Relaxed structures from a DFT study of the intrinsic stacking fault on (111) in a random diamond-cubic Ge0.917Sn0.083 alloy

They can include metastable forms and reference structures, such as a clean host or a free molecule. Learned potentials proposed many of the starting structures, and made any amorphous part.

The alloy (Ge132Sn12), relaxed in r2SCAN:
144
Lattice="12.2041 -7.046 0 0 14.0921 0 -2.034 1.1743 19.9613" pbc="T T T"
Ge -0.009 9.344 0.324
Ge 10.197 -1.177 0.396
Ge 0.011 2.354 0.436
Ge 4.084 2.531 0.44
Ge 2.028 5.88 0.4
Ge 6.121 5.896 0.41
Ge 4.079 9.377 0.405
Ge 8.142 9.369 0.431
Sn 1.904 12.851 0.43
Ge 6.26 -1.244 0.466
Ge 8.114 2.362 0.453
Ge 10.116 5.887 0.462
Ge 6.227 -1.245 2.937
Ge 10.176 -1.212 2.905
Ge 0.028 2.324 2.93
Ge 8.077 2.369 2.943
Ge 4.07 2.495 2.912
Ge 2.037 5.841 2.893
Ge 6.123 5.895 2.895
Sn -0.012 9.374 2.949
Ge 4.09 9.414 2.894
Ge 8.149 9.381 2.929
Ge 10.12 5.916 2.963
Ge 1.91 12.874 3.029
Ge 4.072 7.046 3.624
Ge 10.193 -3.558 3.723
Sn 4.077 0.018 3.749
Ge 8.182 0.021 3.755
Ge 2.03 3.534 3.776
Ge 6.086 3.582 3.783
Ge 10.053 3.59 3.801
Ge -0.001 6.9 3.763
Ge 8.109 7.082 3.762
Ge 6.127 10.523 3.756
Ge 2.115 10.589 3.836
Ge -0.058 14.093 3.824
Ge 10.288 -3.587 6.196
Ge 8.14 0.121 6.219
Ge -0.043 6.988 6.208
Sn 4.07 7.021 6.23
Ge 8.162 7.087 6.231
Ge 6.02 10.536 6.227
Ge 2.046 3.474 6.263
Ge 6.1 3.531 6.266
Ge 10.147 3.563 6.274
Ge 2.006 10.599 6.282
Ge 0 14.079 6.288
Ge 4.056 -0.019 6.353
Ge 10.196 1.197 7.031
Ge 1.909 8.256 6.978
Ge 10.206 -5.887 7.081
Sn 8.165 -2.337 7.075
Ge 2.017 1.149 7.115
Ge 6.078 1.188 7.055
Ge 4.059 4.576 7.135
Ge 0.045 4.665 7.091
Ge 8.119 4.76 7.058
Ge 6.184 8.26 7.136
Ge 4.04 11.716 7.13
Ge -0.022 11.755 7.088
Ge 6 1.128 9.501
Ge 10.261 1.113 9.5
Ge 8.128 4.862 9.506
Ge 10.19 -5.85 9.559
Ge 4.075 -2.352 9.598
Ge 2.003 1.16 9.589
Ge 0.009 4.626 9.571
Ge 4.081 4.637 9.601
Sn 2.03 8.204 9.567
Ge 6.155 8.256 9.609
Ge -0.027 11.766 9.575
Ge 8.154 -2.34 9.688
Sn 8.126 2.381 10.271
Ge 8.191 -4.697 10.415
Ge 6.084 -1.163 10.373
Ge 10.227 -1.197 10.402
Ge -0.007 2.321 10.42
Ge 4.033 2.305 10.406
Ge 2.032 5.739 10.431
Ge 6.078 5.904 10.404
Ge 10.169 5.924 10.395
Ge 4.157 9.433 10.423
Ge -0.075 9.454 10.445
Ge 2.025 12.907 10.405
Ge 6.066 -1.09 12.817
Ge 8.253 -4.754 12.855
Ge 2.036 -1.176 12.889
Ge 10.22 -1.206 12.87
Ge 0.014 2.341 12.899
Ge 4.007 2.351 12.88
Ge 2.017 5.84 12.893
Ge 6.073 5.9 12.891
Ge 10.196 5.887 12.886
Ge 3.992 9.339 12.87
Ge 0.003 9.403 12.906
Sn 8.139 2.392 13.007
Ge 8.152 -0.12 13.639
Sn 6.118 -3.534 13.737
Ge 10.214 -3.538 13.717
Ge 0.007 0.007 13.709
Ge 4.06 0.022 13.71
Ge 2.007 3.527 13.713
Ge 0.011 7.05 13.719
Ge 4.029 7.03 13.71
Ge 8.148 7.033 13.689
Ge 2.033 10.565 13.699
Ge 5.946 3.581 13.756
Ge 10.298 3.594 13.785
Ge 8.123 7.17 16.145
Ge 10.186 -3.526 16.201
Ge 4.035 -0.02 16.183
Sn 8.127 -0.035 16.235
Ge 2.006 3.534 16.178
Ge 5.931 3.517 16.203
Ge 10.32 3.516 16.218
Ge 0.064 7.033 16.2
Ge 4.064 7.05 16.198
Ge 2.084 10.556 16.183
Ge -0.012 14.087 16.188
Ge 6.098 10.563 16.347
Ge 2.021 1.184 16.91
Ge 10.166 -5.851 16.998
Ge 10.3 1.194 17.041
Ge -0.005 4.696 17.024
Sn 8.12 4.708 17.026
Ge 2.063 8.225 17.04
Ge 0.09 11.748 17.011
Ge 4.067 -2.34 17.062
Ge 5.971 1.216 17.072
Ge 3.99 4.729 17.054
Ge 6.077 8.218 17.057
Ge 8.159 -2.478 17.157
Ge 10.183 1.148 19.519
Sn 2.142 1.239 19.534
Ge -0.018 4.729 19.521
Ge 4.088 4.762 19.542
Ge 2.047 8.207 19.549
Ge 10.013 8.28 19.485
Ge 0.004 11.6 19.468
Ge 8.144 -2.366 19.621
Ge 6.143 1.191 19.563
Ge 8.12 4.708 19.648
Ge 6.089 8.212 19.551
Ge 4.086 11.719 19.552

The alloy (Ge132Sn12), relaxed in r2SCAN:
144
Lattice="12.2041 -7.046 0 0 14.0921 0 0 -2.3487 19.9617" pbc="T T T"
Ge 2.024 5.856 0.296
Ge 8.206 -4.732 0.415
Ge 10.204 -1.158 0.39
Ge 0.027 2.326 0.447
Ge 8.124 2.346 0.437
Ge 4.05 2.458 0.438
Ge 6.11 5.878 0.398
Sn 4.049 9.387 0.402
Ge 6.232 -1.176 0.455
Ge 12.169 2.341 0.458
Ge 10.148 5.883 0.457
Ge 1.912 12.886 0.46
Ge 8.241 -4.762 2.902
Ge 2.026 -1.202 2.942
Ge 6.123 -1.065 2.92
Ge 10.133 -1.146 2.9
Ge 0.012 2.297 2.94
Ge 4.063 2.34 2.915
Ge 8.14 2.363 2.914
Sn 2.016 5.855 2.927
Ge 6.121 5.897 2.889
Ge 10.183 5.877 2.948
Ge 12.163 2.375 2.959
Ge 3.96 9.357 3.01
Ge 6.103 3.534 3.639
Ge 10.208 -3.5 3.726
Ge 4.064 0.004 3.739
Ge 10.145 3.557 3.745
Sn 6.114 -3.52 3.785
Ge 0.015 -0.034 3.767
Ge 8.133 0.044 3.776
Ge 12.091 0.06 3.806
Ge 2.028 3.391 3.78
Ge 8.153 7.013 3.752
Ge 4.143 7.069 3.821
Ge 1.981 10.561 3.814
Ge 10.166 -3.398 6.2
Ge 0.113 -0.06 6.226
Ge 4.081 -0.05 6.239
Ge 1.987 3.477 6.22
Sn 6.103 3.507 6.241
Ge 10.196 3.567 6.22
Ge 8.048 7.022 6.224
Ge 8.139 0.002 6.26
Ge 12.179 0.037 6.276
Ge 4.035 7.081 6.272
Ge 2.036 10.554 6.282
Ge 6.089 -3.546 6.378
Ge 10.152 1.24 7.05
Ge 0.015 4.721 7.037
Ge 3.941 4.744 6.985
Sn 10.19 -5.85 7.077
Ge 4.047 -2.369 7.113
Ge 8.112 -2.334 7.062
Ge 2.085 1.147 7.087
Ge 6.094 1.054 7.122
Ge 8.219 4.746 7.134
Ge 2.009 8.232 7.087
Ge 6.068 8.19 7.139
Ge 0.036 11.724 7.08
Ge 8.037 -2.395 9.506
Ge 10.162 1.34 9.496
Ge 0.086 4.636 9.507
Ge 4.036 -2.36 9.587
Ge 2.047 1.106 9.566
Ge 6.115 1.114 9.593
Sn 4.065 4.685 9.574
Ge 8.187 4.738 9.611
Ge 2.006 8.242 9.573
Ge 6.106 8.214 9.605
Ge 0.021 11.763 9.556
Ge 10.183 -5.861 9.689
Sn 10.159 -1.138 10.276
Ge 8.117 -4.688 10.379
Ge 2.027 -1.201 10.415
Ge 6.069 -1.218 10.403
Ge 4.069 2.215 10.431
Ge 0.057 2.32 10.399
Ge 8.117 2.38 10.396
Ge 12.202 2.398 10.388
Ge 1.96 5.929 10.449
Ge 6.189 5.91 10.441
Ge 10.227 5.869 10.413
Ge 4.059 9.383 10.402
Ge 8.101 -4.615 12.822
Ge 2.051 -1.182 12.892
Ge 6.046 -1.171 12.878
Ge 0.05 2.306 12.866
Ge 4.052 2.313 12.894
Ge 8.119 2.375 12.884
Ge 6.023 5.817 12.891
Ge 10.292 5.807 12.854
Ge 2.04 5.877 12.912
Ge 0.025 9.407 12.874
Ge 4.071 9.391 12.884
Sn 10.175 -1.132 13.013
Ge 10.191 -3.645 13.637
Ge 6.093 -3.5 13.706
Ge 0.045 -0.026 13.721
Ge 4.045 0 13.712
Ge 2.037 3.52 13.716
Ge 6.073 3.497 13.7
Ge 10.192 3.507 13.702
Sn 8.159 7.032 13.739
Ge 4.061 7.052 13.727
Ge 2.037 10.575 13.686
Ge 7.982 0.062 13.761
Ge 0.131 7.12 13.778
Sn 10.167 -3.552 16.233
Ge 6.067 -3.54 16.176
Ge 0.019 -0.019 16.207
Ge 4.041 0.003 16.178
Ge 7.967 0.001 16.21
Ge 2.084 3.505 16.193
Ge 6.112 3.512 16.179
Ge 10.175 3.641 16.167
Ge 0.15 7.051 16.207
Ge 4.106 7.056 16.226
Ge 2.013 10.565 16.154
Ge 8.143 7.039 16.347
Ge 4.036 -2.354 16.894
Ge 2.027 1.16 17.017
Sn 10.162 1.177 17.047
Ge 0.126 4.745 17.043
Ge 4.104 4.686 16.976
Ge 8.118 4.688 17.05
Ge 2.087 8.261 17.043
Ge 0.022 11.752 17.035
Ge 8.005 -2.306 17.056
Ge 6.019 1.198 17.071
Ge 6.125 8.242 17.072
Ge 10.206 -5.997 17.152
Ge 4.078 4.585 19.445
Sn 4.062 -2.358 19.517
Ge 8.175 -2.32 19.54
Ge 2.007 1.17 19.511
Ge 0.019 4.727 19.525
Ge 8.138 4.677 19.542
Ge 12.154 4.7 19.55
Ge 1.903 8.267 19.516
Ge 10.225 -5.891 19.614
Ge 6.232 -5.83 19.561
Ge 6.105 1.194 19.57
Ge 10.145 1.181 19.672

The alloy (Ge132Sn12), relaxed in r2SCAN:
144
Lattice="12.2041 -7.046 0 0 14.0921 0 2.034 1.1743 19.9629" pbc="T T T"
Ge 4.052 9.358 0.31
Ge 12.227 -4.711 0.445
Sn 6.181 -1.246 0.441
Ge 10.256 -1.176 0.377
Ge 12.216 2.35 0.446
Ge 8.138 2.407 0.434
Ge 2.04 5.888 0.428
Ge 6.094 5.885 0.407
Ge 10.17 5.878 0.433
Ge 8.148 9.346 0.396
Ge 4.055 2.498 0.457
Ge 1.894 12.865 0.479
Ge 12.231 -4.709 2.939
Ge 10.281 -1.225 2.875
Ge 4.08 2.357 2.939
Ge 12.171 2.367 2.937
Ge 8.125 2.469 2.911
Ge 2.038 5.83 2.926
Ge 6.099 5.846 2.898
Ge 10.187 5.903 2.911
Sn 4.045 9.378 2.939
Ge 8.151 9.41 2.885
Ge 6.005 -1.22 3.033
Ge 1.96 12.938 2.97
Ge 8.134 7.048 3.632
Ge 10.193 -3.554 3.721
Ge 12.239 0.018 3.741
Ge 4.007 0.001 3.777
Sn 8.156 0.012 3.781
Ge 2.05 3.496 3.757
Ge 6.098 3.537 3.779
Ge 10.154 3.571 3.759
Ge 4.064 6.907 3.767
Ge 12.175 7.084 3.775
Ge 1.92 10.629 3.828
Ge 6.179 10.583 3.831
Ge 10.085 -3.547 6.203
Ge 12.196 0.117 6.21
Ge 2.145 3.463 6.22
Ge 10.164 3.524 6.25
Ge 4.021 6.992 6.211
Sn 8.133 7.023 6.236
Ge 12.226 7.09 6.239
Ge 4.066 -0.014 6.256
Ge 6.115 3.476 6.265
Ge 2.009 10.605 6.292
Ge 6.069 10.597 6.278
Ge 8.128 -0.021 6.375
Ge 2.048 8.235 7.033
Ge 5.971 8.258 6.982
Ge 8.105 -2.381 7.131
Sn 12.22 -2.335 7.082
Ge 6.077 1.147 7.108
Ge 2.072 1.154 7.077
Ge 10.145 1.191 7.067
Ge 8.128 4.575 7.135
Ge 4.112 4.668 7.094
Ge 12.177 4.757 7.053
Ge 10.245 8.27 7.129
Ge 4.044 11.759 7.084
Ge 10.072 1.13 9.512
Ge 12.19 4.859 9.5
Ge 2.118 8.154 9.501
Ge 8.144 -2.354 9.6
Ge 2.058 1.192 9.553
Ge 6.068 1.159 9.584
Ge 4.077 4.628 9.571
Ge 8.151 4.638 9.603
Sn 6.097 8.205 9.569
Ge 10.219 8.263 9.607
Ge 4.041 11.769 9.571
Ge 12.216 -2.34 9.695
Sn 12.198 2.385 10.282
Ge 12.265 -4.701 10.41
Ge 6.098 -1.185 10.403
Ge 10.151 -1.161 10.386
Ge 4.062 2.321 10.414
Ge 8.101 2.305 10.406
Ge 6.102 5.74 10.431
Ge 2.091 5.844 10.404
Ge 10.15 5.91 10.402
Ge 8.222 9.434 10.433
Ge 3.99 9.452 10.436
Ge 2.029 12.966 10.386
Ge 10.138 -1.085 12.833
Ge 12.336 -4.761 12.851
Ge 6.111 -1.176 12.887
Ge 4.087 2.341 12.892
Ge 8.079 2.355 12.882
Ge 2.088 5.833 12.872
Ge 6.088 5.843 12.893
Ge 10.152 5.908 12.891
Ge 8.057 9.343 12.88
Ge 4.069 9.399 12.897
Ge 2.057 12.928 12.874
Sn 12.216 2.395 13.019
Ge 12.231 -0.119 13.647
Sn 10.198 -3.542 13.723
Ge 4.07 0.001 13.678
Ge 8.128 0.029 13.726
Ge 2.086 3.501 13.726
Ge 6.075 3.531 13.708
Ge 4.075 7.048 13.718
Ge 8.102 7.029 13.708
Ge 12.227 7.033 13.705
Ge 6.087 10.567 13.702
Ge 10.018 3.588 13.755
Ge 2.173 10.642 13.79
Ge 4.044 -0.01 16.144
Ge 8.099 -0.013 16.204
Sn 12.215 -0.028 16.244
Ge 2.061 3.509 16.216
Ge 6.065 3.538 16.171
Ge 10.004 3.524 16.201
Ge 4.125 7.031 16.199
Ge 8.136 7.043 16.193
Ge 12.208 7.167 16.17
Ge 2.198 10.57 16.224
Ge 6.126 10.559 16.189
Ge 10.179 -3.546 16.326
Ge 6.049 1.184 16.877
Ge 8.14 -2.364 17.009
Ge 2.06 1.184 17.03
Ge 4.063 4.701 17.044
Sn 12.203 4.698 17.035
Ge 6.128 8.213 17.015
Ge 12.233 -2.482 17.14
Ge 10.057 1.226 17.066
Ge 8.051 4.721 17.052
Ge 10.149 8.206 17.064
Ge 2.18 8.261 17.069
Ge 4.143 11.783 17.051
Ge 14.193 -5.876 19.54
Sn 5.98 1.241 19.489
Ge 10.294 1.251 19.548
Ge 8.131 4.737 19.541
Ge 6.093 8.19 19.51
Ge 8.148 11.595 19.468
Ge 4.054 11.741 19.538
Ge 12.226 -2.383 19.598
Ge 4.044 4.746 19.553
Ge 2.094 8.247 19.557
Ge 10.178 8.177 19.562
Ge 12.223 4.714 19.656

The alloy (Ge132Sn12), relaxed in r2SCAN:
144
Lattice="12.2041 -7.046 0 0 14.0921 0 0 -2.3487 19.9631" pbc="T T T"
Ge 2.023 8.186 0.269
Ge 10.156 -5.894 0.447
Ge 8.189 -2.34 0.374
Ge 10.192 1.16 0.425
Ge 1.914 1.264 0.426
Ge 6.207 1.254 0.429
Ge 0.002 4.728 0.4
Ge 4.055 4.709 0.39
Ge 8.145 4.712 0.412
Ge 12.191 4.698 0.421
Ge 6.139 8.139 0.352
Sn 4.046 11.641 0.459
Ge 6.135 8.086 2.837
Ge 8.223 -2.28 2.863
Ge 2.004 1.206 2.909
Ge 6.114 1.166 2.898
Ge 10.154 1.179 2.931
Ge 0.001 4.696 2.897
Ge 4.068 4.658 2.885
Ge 8.148 4.684 2.882
Ge 12.186 4.739 2.917
Sn 2.041 8.239 2.896
Ge 10.16 -5.881 2.95
Ge 3.96 -2.25 3.049
Ge 6.122 3.504 3.624
Ge 10.188 -3.508 3.716
Ge 0.006 0.016 3.745
Ge 2.023 3.53 3.713
Ge 10.175 3.54 3.722
Ge 8.144 6.997 3.74
Sn 6.104 -3.55 3.764
Ge 8.135 0.026 3.756
Ge 12.114 -0.049 3.795
Ge 4.055 0.084 3.767
Ge 4.16 6.961 3.758
Ge 1.977 10.686 3.848
Ge 10.164 -3.397 6.207
Ge 0.117 -0.057 6.224
Ge 1.984 3.509 6.19
Sn 6.1 3.505 6.241
Ge 10.202 3.564 6.219
Ge 8.049 7.015 6.229
Ge 4.039 7.073 6.239
Ge 4.079 -0.026 6.271
Ge 8.13 -0.008 6.261
Ge 12.185 0.018 6.283
Ge 2.03 10.565 6.315
Ge 6.089 -3.563 6.377
Ge 10.152 1.23 7.042
Ge 3.939 4.748 6.988
Sn 10.19 -5.852 7.085
Ge 4.053 -2.364 7.12
Ge 8.105 -2.342 7.069
Ge 6.1 1.057 7.145
Ge 2.076 1.172 7.083
Ge 0.012 4.715 7.056
Ge 8.222 4.738 7.136
Ge 2.015 8.226 7.079
Ge 6.064 8.177 7.136
Ge 0.03 11.731 7.1
Ge 8.03 -2.396 9.512
Ge 10.163 1.337 9.494
Ge 0.083 4.631 9.521
Ge 4.04 -2.356 9.594
Ge 2.041 1.121 9.566
Ge 6.12 1.117 9.611
Sn 4.065 4.689 9.574
Ge 8.19 4.736 9.614
Ge 2.01 8.241 9.569
Ge 6.099 8.209 9.604
Ge 0.016 11.769 9.57
Ge 10.182 -5.86 9.699
Sn 10.155 -1.138 10.278
Ge 8.109 -4.688 10.379
Ge 2.028 -1.19 10.412
Ge 6.068 -1.215 10.419
Ge 4.069 2.225 10.43
Ge 0.054 2.323 10.416
Ge 8.122 2.384 10.406
Ge 6.191 5.908 10.441
Ge 10.225 5.874 10.426
Ge 0 9.445 10.386
Ge 4.058 9.387 10.407
Ge 1.958 5.931 10.451
Ge 8.094 -4.617 12.823
Ge 2.052 -1.176 12.893
Ge 6.043 -1.171 12.894
Ge 0.049 2.309 12.882
Ge 4.052 2.324 12.892
Ge 8.121 2.378 12.895
Ge 6.026 5.817 12.89
Ge 10.293 5.81 12.867
Ge 2.038 5.878 12.912
Ge 0.026 9.405 12.874
Ge 4.071 9.393 12.89
Sn 10.169 -1.135 13.014
Ge 10.182 -3.65 13.641
Ge 6.092 -3.505 13.725
Ge 0.048 -0.024 13.734
Ge 4.042 0.014 13.71
Ge 2.04 3.524 13.726
Ge 6.071 3.5 13.712
Ge 10.196 3.505 13.707
Ge 4.061 7.047 13.718
Sn 8.158 7.031 13.744
Ge 2.036 10.576 13.689
Ge 7.982 0.062 13.768
Ge 0.127 7.112 13.778
Ge 6.066 -3.55 16.201
Sn 10.156 -3.568 16.235
Ge 0.023 -0.018 16.222
Ge 4.037 0.024 16.172
Ge 7.97 -0.004 16.215
Ge 2.085 3.507 16.207
Ge 6.11 3.513 16.197
Ge 10.181 3.631 16.171
Ge 0.148 7.033 16.206
Ge 4.105 7.04 16.21
Ge 2.013 10.565 16.16
Ge 8.14 7.028 16.35
Ge 4.036 -2.329 16.87
Ge 2.026 1.175 17.041
Sn 10.169 1.165 17.042
Ge 0.112 4.721 17.042
Ge 4.102 4.691 17.006
Ge 2.094 8.246 17.017
Ge 0.021 11.752 17.041
Ge 8.007 -2.307 17.064
Ge 6.026 1.198 17.073
Ge 8.128 4.681 17.051
Ge 6.112 8.212 17.073
Ge 10.199 -6.008 17.156
Ge 12.199 -2.355 19.506
Ge 8.157 -2.329 19.531
Sn 4.06 -2.229 19.461
Ge 2.008 1.222 19.525
Ge 4.081 4.686 19.473
Ge 8.172 4.659 19.522
Ge 12.171 4.696 19.536
Ge 6.211 8.135 19.54
Ge 1.924 8.156 19.461
Ge 10.216 -5.906 19.599
Ge 6.115 1.225 19.553
Ge 10.159 1.166 19.651

The alloy (Ge132Sn12), relaxed in r2SCAN:
144
Lattice="12.2041 -7.046 0 0 14.0921 0 2.034 1.1743 19.9632" pbc="T T T"
Ge 2.026 8.191 0.269
Ge 8.166 -2.381 0.36
Ge 12.2 -2.321 0.427
Ge 10.206 1.171 0.396
Ge 1.908 1.266 0.433
Ge 6.181 1.285 0.433
Ge 4.066 4.705 0.396
Ge 8.129 4.692 0.42
Ge 12.191 4.706 0.436
Ge 6.128 8.17 0.374
Ge 10.167 8.198 0.391
Sn 4.065 11.633 0.472
Ge 8.12 -2.481 2.843
Ge 12.175 -2.365 2.94
Ge 1.994 1.199 2.918
Ge 10.234 1.223 2.879
Ge 5.999 1.256 2.895
Ge 4.081 4.678 2.893
Ge 8.13 4.673 2.897
Ge 12.223 4.761 2.943
Sn 2.068 8.248 2.893
Ge 6.126 8.196 2.876
Ge 10.188 8.187 2.865
Ge 4.081 11.778 3.074
Ge 8.167 7.027 3.614
Ge 10.145 -3.591 3.711
Sn 8.102 -0.023 3.74
Ge 2.047 3.532 3.733
Ge 10.197 3.554 3.739
Ge 4.177 6.972 3.739
Ge 12.142 -0.028 3.773
Ge 4.035 0.055 3.762
Ge 6.097 3.542 3.768
Ge 12.194 7.09 3.751
Ge 6.099 10.528 3.763
Ge 2.028 10.692 3.851
Ge 10.08 -3.559 6.21
Ge 12.18 0.118 6.243
Ge 2.153 3.474 6.216
Ge 4.045 7.014 6.204
Sn 8.139 7.023 6.234
Ge 12.234 7.094 6.237
Ge 6.066 10.594 6.248
Ge 4.079 0.003 6.262
Ge 6.114 3.477 6.271
Ge 10.17 3.516 6.251
Ge 2.021 10.614 6.322
Ge 8.107 -0.034 6.358
Ge 2.053 8.237 7.037
Ge 5.985 8.27 6.998
Ge 8.098 -2.389 7.122
Sn 12.22 -2.341 7.091
Ge 2.079 1.163 7.08
Ge 6.082 1.152 7.125
Ge 10.123 1.183 7.071
Ge 8.134 4.574 7.134
Ge 4.117 4.683 7.09
Ge 12.179 4.76 7.059
Ge 10.251 8.264 7.141
Ge 4.058 11.769 7.093
Ge 10.055 1.126 9.514
Ge 12.191 4.86 9.506
Ge 2.12 8.151 9.505
Ge 8.135 -2.359 9.594
Ge 2.058 1.195 9.557
Ge 6.071 1.161 9.598
Ge 4.075 4.636 9.571
Ge 8.152 4.637 9.604
Sn 6.102 8.211 9.582
Ge 10.221 8.258 9.618
Ge 4.049 11.774 9.579
Ge 12.214 -2.345 9.702
Sn 12.189 2.378 10.269
Ge 12.263 -4.705 10.421
Ge 6.098 -1.185 10.414
Ge 10.141 -1.169 10.379
Ge 4.061 2.326 10.416
Ge 8.096 2.308 10.422
Ge 6.102 5.741 10.43
Ge 2.086 5.843 10.412
Ge 10.149 5.903 10.411
Ge 8.225 9.435 10.442
Ge 3.989 9.454 10.443
Ge 2.031 12.967 10.389
Ge 10.127 -1.095 12.824
Ge 12.331 -4.762 12.862
Ge 6.109 -1.177 12.894
Ge 4.085 2.345 12.894
Ge 8.075 2.354 12.896
Ge 2.081 5.833 12.882
Ge 6.086 5.844 12.892
Ge 10.151 5.899 12.9
Ge 8.059 9.343 12.889
Ge 4.069 9.4 12.905
Ge 2.058 12.928 12.879
Sn 12.205 2.389 13.006
Ge 12.214 -0.121 13.642
Sn 10.198 -3.541 13.741
Ge 4.073 0.006 13.686
Ge 8.128 0.024 13.726
Ge 2.084 3.501 13.733
Ge 6.073 3.537 13.715
Ge 4.076 7.048 13.724
Ge 8.104 7.028 13.708
Ge 12.228 7.031 13.709
Ge 6.091 10.569 13.715
Ge 10.019 3.581 13.771
Ge 2.162 10.636 13.781
Ge 4.052 -0.003 16.154
Ge 8.102 -0.019 16.201
Sn 12.186 -0.032 16.237
Ge 2.061 3.511 16.221
Ge 6.068 3.547 16.177
Ge 10.008 3.517 16.221
Ge 4.125 7.032 16.207
Ge 8.142 7.044 16.19
Ge 12.212 7.164 16.172
Ge 2.186 10.559 16.213
Ge 6.133 10.561 16.204
Ge 10.179 -3.543 16.348
Ge 6.068 1.192 16.878
Ge 8.142 -2.357 17.04
Ge 2.062 1.183 17.029
Sn 12.205 4.699 17.039
Ge 2.151 8.241 17.043
Ge 6.138 8.215 17.015
Ge 4.131 11.775 17.026
Ge 12.237 -2.474 17.144
Ge 10.035 1.216 17.094
Ge 4.06 4.703 17.051
Ge 8.06 4.727 17.055
Ge 10.154 8.203 17.065
Ge 8.233 -2.437 19.492
Ge 2.01 1.17 19.518
Sn 6.086 1.289 19.473
Ge 4.04 4.749 19.541
Ge 8.142 4.755 19.525
Ge 2.037 8.208 19.506
Ge 6.119 8.213 19.487
Ge 10.189 8.178 19.543
Ge 3.962 11.688 19.474
Ge 12.251 -2.378 19.583
Ge 10.178 1.191 19.573
Ge 12.193 4.702 19.646

The alloy (Ge132Sn12), relaxed in r2SCAN:
144
Lattice="12.2041 -7.046 0 0 14.0921 0 -2.034 1.1743 19.9629" pbc="T T T"
Ge 2.016 8.188 0.26
Ge 8.168 -2.35 0.419
Ge 10.193 1.165 0.409
Ge 1.881 1.282 0.408
Ge 6.224 1.292 0.433
Ge 0.001 4.724 0.391
Ge 4.062 4.689 0.381
Ge 6.152 8.173 0.356
Ge 10.154 8.197 0.42
Sn 4.063 11.608 0.441
Ge -0.019 11.752 0.419
Ge 8.131 4.719 0.457
Ge 6.167 8.195 2.848
Ge 8.124 -2.351 2.938
Ge 10.163 1.168 2.904
Ge 1.896 1.259 2.884
Ge 6.215 1.264 2.898
Ge 4.088 4.642 2.872
Ge -0.024 4.681 2.886
Sn 2.026 8.21 2.884
Ge 10.153 8.205 2.908
Ge 0.001 11.792 2.917
Ge 8.147 4.725 2.951
Ge 4.079 11.633 3.033
Ge 4.2 6.968 3.632
Ge 10.175 -3.552 3.709
Sn 4.058 0.043 3.739
Ge 8.153 0.022 3.739
Ge 10.187 3.528 3.742
Ge -0.104 6.969 3.747
Ge 8.156 7.064 3.744
Ge -0.044 0.026 3.767
Ge 2.017 3.563 3.756
Ge 6.132 3.553 3.771
Ge 6.116 10.497 3.774
Ge 1.993 10.656 3.824
Ge 10.288 -3.586 6.199
Ge 8.127 0.126 6.224
Ge -0.068 7.008 6.21
Sn 4.089 7.017 6.245
Ge 8.171 7.09 6.232
Ge 2.044 3.48 6.264
Ge 6.098 3.522 6.271
Ge 10.171 3.549 6.253
Ge 6.03 10.524 6.256
Ge 1.964 10.618 6.286
Ge 0.01 14.076 6.264
Ge 4.038 -0.01 6.358
Ge 8.13 4.75 7.034
Ge 1.906 8.263 6.959
Ge 10.218 -5.889 7.076
Sn 8.168 -2.331 7.092
Ge 2.006 1.156 7.125
Ge 6.065 1.185 7.069
Ge 10.181 1.201 7.057
Ge 4.058 4.573 7.148
Ge 0.041 4.677 7.084
Ge 4.027 11.714 7.116
Ge -0.038 11.767 7.116
Ge 6.194 8.254 7.164
Ge 5.994 1.123 9.511
Ge 10.252 1.115 9.521
Ge 8.137 4.855 9.49
Ge 10.198 -5.852 9.555
Ge 1.999 1.162 9.599
Ge 0.008 4.633 9.567
Ge 4.082 4.632 9.613
Sn 2.034 8.205 9.553
Ge 6.16 8.252 9.632
Ge 4.068 11.738 9.589
Ge -0.034 11.774 9.594
Ge 8.155 -2.339 9.704
Sn 8.119 2.382 10.279
Ge 8.203 -4.702 10.419
Ge 6.078 -1.17 10.378
Ge 10.23 -1.199 10.415
Ge -0.007 2.328 10.422
Ge 4.032 2.301 10.419
Ge 2.034 5.742 10.43
Ge 6.09 5.894 10.405
Ge 10.165 5.925 10.401
Ge 4.155 9.433 10.429
Ge -0.069 9.452 10.445
Ge 2.027 12.906 10.411
Ge 6.059 -1.096 12.823
Ge 8.267 -4.763 12.859
Ge 2.04 -1.177 12.894
Ge 10.222 -1.212 12.882
Ge 0.016 2.347 12.902
Ge 4.009 2.35 12.893
Ge 2.017 5.844 12.893
Ge 6.086 5.894 12.894
Ge 10.194 5.886 12.887
Ge 3.989 9.342 12.879
Ge 0.006 9.401 12.907
Sn 8.134 2.388 13.013
Ge 8.146 -0.126 13.637
Ge 10.215 -3.543 13.737
Ge 0.006 0.01 13.695
Ge 4.055 0.023 13.728
Ge 2.008 3.535 13.716
Ge 4.036 7.027 13.701
Ge 8.156 7.029 13.708
Ge 0.008 7.052 13.726
Sn 6.128 10.548 13.73
Ge 2.026 10.57 13.719
Ge 5.947 3.581 13.773
Ge 10.295 3.591 13.778
Ge 10.185 -3.532 16.225
Ge 4.027 -0.018 16.203
Sn 8.117 -0.04 16.231
Ge 2.004 3.546 16.181
Ge 5.936 3.515 16.22
Ge 10.311 3.515 16.208
Ge 0.054 7.04 16.206
Ge 4.072 7.045 16.186
Ge 8.138 7.158 16.168
Ge 2.068 10.564 16.211
Ge -0.016 14.095 16.167
Ge 6.11 10.546 16.337
Ge 2.002 1.196 16.91
Ge 10.187 -5.861 17.026
Ge 4.086 -2.354 17.043
Ge 10.279 1.198 17.036
Ge -0.01 4.706 17.028
Ge 2.072 8.217 17.02
Ge 0.057 11.773 17.014
Ge 5.971 1.21 17.078
Ge 3.997 4.731 17.06
Sn 8.128 4.696 17.05
Ge 6.088 8.202 17.055
Ge 8.155 -2.477 17.159
Ge 6.119 1.189 19.549
Ge 10.163 1.166 19.497
Sn 2.026 1.298 19.518
Ge -0.029 4.752 19.504
Ge 4.09 4.763 19.533
Ge 2.056 8.212 19.496
Ge 6.131 8.181 19.529
Ge 10.128 8.218 19.512
Ge -0.117 11.682 19.456
Ge 4.19 11.665 19.496
Ge 8.168 -2.376 19.606
Ge 8.111 4.701 19.664
